Relaxed structures: R-3m SrSn2As2(0001) on Fm-3m Cu(110)

6 cells of SrSn2As2(0001) on 10 of Cu(110), with [2-1-10] along [3-32]; the film is strained by −0.5% and −2.6% in the plane and +1.9% along its normal. The learned potential PET-MAD placed the film on the substrate, for up to three pairs of terminations. DFT then relaxed up to 6 Å on each side of the interface, with the rest of the substrate held and the rest of the film rigid, and the same atoms of each slab alone.

The interface (24 As, 100 Cu, 24 Sn and 12 Sr atoms), relaxed in r2SCAN+rVV10:
160
Lattice="-7.5718 3.5694 0 -2.5239 -10.7081 0 0 0 43.2" pbc="T T F"
Cu -3.782 -8.925 7.092
Cu -8.83 -5.356 7.092
Cu -6.306 -5.356 7.092
Cu -3.782 -5.356 7.092
Cu -8.83 -1.787 7.092
Cu -6.306 -1.787 7.092
Cu -3.782 -1.787 7.092
Cu -1.258 -1.787 7.092
Cu -6.306 1.783 7.092
Cu -3.782 1.783 7.092
Cu -7.568 -7.141 8.227
Cu -5.044 -7.141 8.227
Cu -2.52 -7.141 8.227
Cu -7.568 -3.571 8.227
Cu -5.044 -3.571 8.227
Cu -2.52 -3.571 8.227
Cu -7.568 -0.002 8.227
Cu -5.044 -0.002 8.227
Cu -2.52 -0.002 8.227
Cu -7.568 3.568 8.227
Cu -6.305 -8.923 9.524
Cu -3.781 -8.923 9.524
Cu -8.829 -5.354 9.524
Cu -6.305 -5.354 9.524
Cu -3.781 -5.354 9.524
Cu -8.829 -1.784 9.524
Cu -6.305 -1.785 9.524
Cu -3.781 -1.784 9.524
Cu -1.257 -1.784 9.524
Cu -6.305 1.785 9.524
Cu -7.57 -7.139 10.759
Cu -5.046 -7.139 10.759
Cu -2.523 -7.139 10.759
Cu -7.57 -3.57 10.759
Cu -5.046 -3.57 10.759
Cu -2.523 -3.57 10.759
Cu -7.57 0 10.759
Cu -5.046 0 10.759
Cu -2.523 0 10.759
Cu -7.57 3.569 10.759
Cu -3.786 -8.924 11.998
Cu -8.834 -5.354 11.998
Cu -6.31 -5.354 11.998
Cu -3.786 -5.354 11.998
Cu -1.262 -5.354 11.998
Cu -6.31 -1.785 11.998
Cu -3.786 -1.785 11.998
Cu -1.262 -1.785 11.998
Cu -6.31 1.785 11.998
Cu -3.786 1.785 11.998
Cu -7.575 -7.142 13.245
Cu -5.05 -3.567 13.245
Cu -5.049 -0.004 13.242
Cu -5.047 -7.135 13.251
Cu -2.521 -7.135 13.265
Cu -7.574 -3.568 13.263
Cu -2.52 -3.571 13.274
Cu -7.577 0 13.271
Cu -2.522 -0.004 13.262
Cu -0.006 0.001 13.269
Cu -3.788 -8.923 14.511
Cu -8.838 -5.352 14.508
Cu -6.314 -5.355 14.493
Cu -3.783 -5.352 14.5
Cu -1.262 -5.355 14.544
Cu -6.317 -1.787 14.503
Cu -3.784 -1.79 14.495
Cu -1.266 -1.786 14.545
Cu -6.323 1.782 14.499
Cu -3.789 1.784 14.485
Cu -7.585 -7.14 15.723
Cu -5.042 -7.137 15.742
Cu -5.042 -3.572 15.723
Cu -5.062 0.002 15.715
Cu -2.528 -7.144 15.773
Cu -7.569 -3.582 15.777
Cu -2.526 -3.571 15.804
Cu -7.578 -0.006 15.789
Cu -2.537 0.009 15.762
Cu -0.007 0.004 15.782
Cu -6.312 -8.9 16.987
Cu -3.787 -8.936 17.036
Cu -8.854 -5.36 17.029
Cu -6.292 -5.37 17.004
Cu -3.764 -5.365 17.021
Cu -6.324 -1.799 17.037
Cu -3.784 -1.776 17.004
Cu -6.339 1.804 17.029
Cu -1.275 -5.378 17.081
Cu -1.285 -1.765 17.07
Cu -5.04 -3.586 18.125
Cu -5.059 0.012 18.115
Cu -5.033 -7.151 18.193
Cu -7.569 -7.145 18.159
Cu -2.568 0.063 18.242
Cu -2.52 -10.675 18.3
Cu -2.52 -7.164 18.276
Cu -7.568 -3.664 18.268
Cu -2.545 -3.565 18.338
Cu -7.576 0.007 18.261
Sn -1.231 -1.672 19.888
Sn -8.463 -1.853 19.958
Sn -7.865 -5.943 20.358
Sn -3.92 -7.761 20.466
Sn -4.383 -3.606 20.535
Sn -4.814 0.521 20.523
As -2.618 -9.724 21.737
As -6.839 -3.804 21.692
As -7.257 0.345 21.684
As -6.365 -7.971 21.751
As -2.974 -5.541 21.808
As -3.353 -1.438 21.789
Sr -5.834 -1.607 23.71
Sr -6.262 2.569 23.713
Sr -5.409 -5.76 23.751
Sr -9.172 -3.986 23.766
Sr -2.002 -3.379 23.813
Sr -2.433 0.786 23.778
As -3.998 -7.727 25.743
As -7.784 -5.943 25.743
As -4.418 -3.563 25.743
As -8.204 -1.778 25.743
As -1.053 -1.183 25.743
As -4.839 0.601 25.743
Sn -2.595 -9.713 27.125
Sn -6.381 -7.928 27.125
Sn -3.015 -5.549 27.125
Sn -6.801 -3.764 27.125
Sn -3.436 -1.385 27.125
Sn -7.222 0.4 27.125
Sn -5.403 -5.738 29.413
Sn -9.189 -3.953 29.413
Sn -2.038 -3.358 29.413
Sn -5.824 -1.573 29.413
Sn -2.459 0.806 29.413
Sn -6.244 2.591 29.413
As -4.001 -7.722 30.797
As -7.787 -5.938 30.797
As -4.421 -3.558 30.797
As -8.207 -1.773 30.797
As -1.056 -1.178 30.797
As -4.842 0.606 30.797
Sr -2.607 -9.695 32.804
Sr -6.393 -7.91 32.804
Sr -3.028 -5.53 32.804
Sr -6.814 -3.746 32.804
Sr -3.449 -1.366 32.804
Sr -7.235 0.419 32.804
As -5.419 -5.719 34.757
As -9.205 -3.934 34.757
As -2.054 -3.339 34.757
As -5.84 -1.555 34.757
As -2.474 0.825 34.757
As -6.26 2.61 34.757
Sn -4.021 -7.697 36.17
Sn -7.807 -5.912 36.17
Sn -4.441 -3.533 36.17
Sn -8.227 -1.748 36.17
Sn -1.076 -1.153 36.17
Sn -4.862 0.631 36.17

The strained slab of R-3m SrSn2As2(0001) alone (24 As, 24 Sn and 12 Sr atoms), relaxed in r2SCAN+rVV10:
60
Lattice="-7.5718 3.5694 0 -2.5239 -10.7081 0 0 0 28.8" pbc="T T F"
Sn -3.982 -7.789 6.478
Sn -7.768 -6.004 6.478
Sn -4.402 -3.624 6.478
Sn -8.188 -1.84 6.478
Sn -1.037 -1.245 6.478
Sn -4.823 0.54 6.478
As -2.582 -9.763 7.891
As -6.368 -7.978 7.891
As -3.003 -5.598 7.891
As -6.789 -3.814 7.891
As -3.423 -1.434 7.891
As -7.209 0.351 7.891
Sr -5.396 -5.788 9.876
Sr -9.182 -4.003 9.876
Sr -2.031 -3.408 9.876
Sr -5.817 -1.624 9.876
Sr -2.452 0.756 9.876
Sr -6.238 2.541 9.876
As -4.001 -7.756 11.871
As -7.787 -5.971 11.871
As -4.422 -3.591 11.871
As -8.208 -1.807 11.871
As -1.057 -1.212 11.871
As -4.843 0.573 11.871
Sn -2.598 -9.742 13.252
Sn -6.384 -7.957 13.252
Sn -3.019 -5.577 13.252
Sn -6.805 -3.793 13.252
Sn -3.44 -1.413 13.252
Sn -7.226 0.372 13.252
Sn -5.407 -5.766 15.541
Sn -9.193 -3.982 15.541
Sn -2.042 -3.387 15.541
Sn -5.828 -1.602 15.541
Sn -2.462 0.778 15.541
Sn -6.248 2.562 15.541
As -4.004 -7.751 16.925
As -7.79 -5.966 16.925
As -4.425 -3.586 16.925
As -8.211 -1.802 16.925
As -1.06 -1.207 16.925
As -4.846 0.578 16.925
Sr -2.611 -9.723 18.931
Sr -6.397 -7.939 18.931
Sr -3.032 -5.559 18.931
Sr -6.818 -3.774 18.931
Sr -3.452 -1.395 18.931
Sr -7.238 0.39 18.931
As -5.423 -5.747 20.885
As -9.208 -3.963 20.885
As -2.057 -3.368 20.885
As -5.843 -1.583 20.885
As -2.478 0.796 20.885
As -6.264 2.581 20.885
Sn -4.024 -7.726 22.298
Sn -7.81 -5.941 22.298
Sn -4.445 -3.561 22.298
Sn -8.231 -1.777 22.298
Sn -1.08 -1.182 22.298
Sn -4.866 0.603 22.298
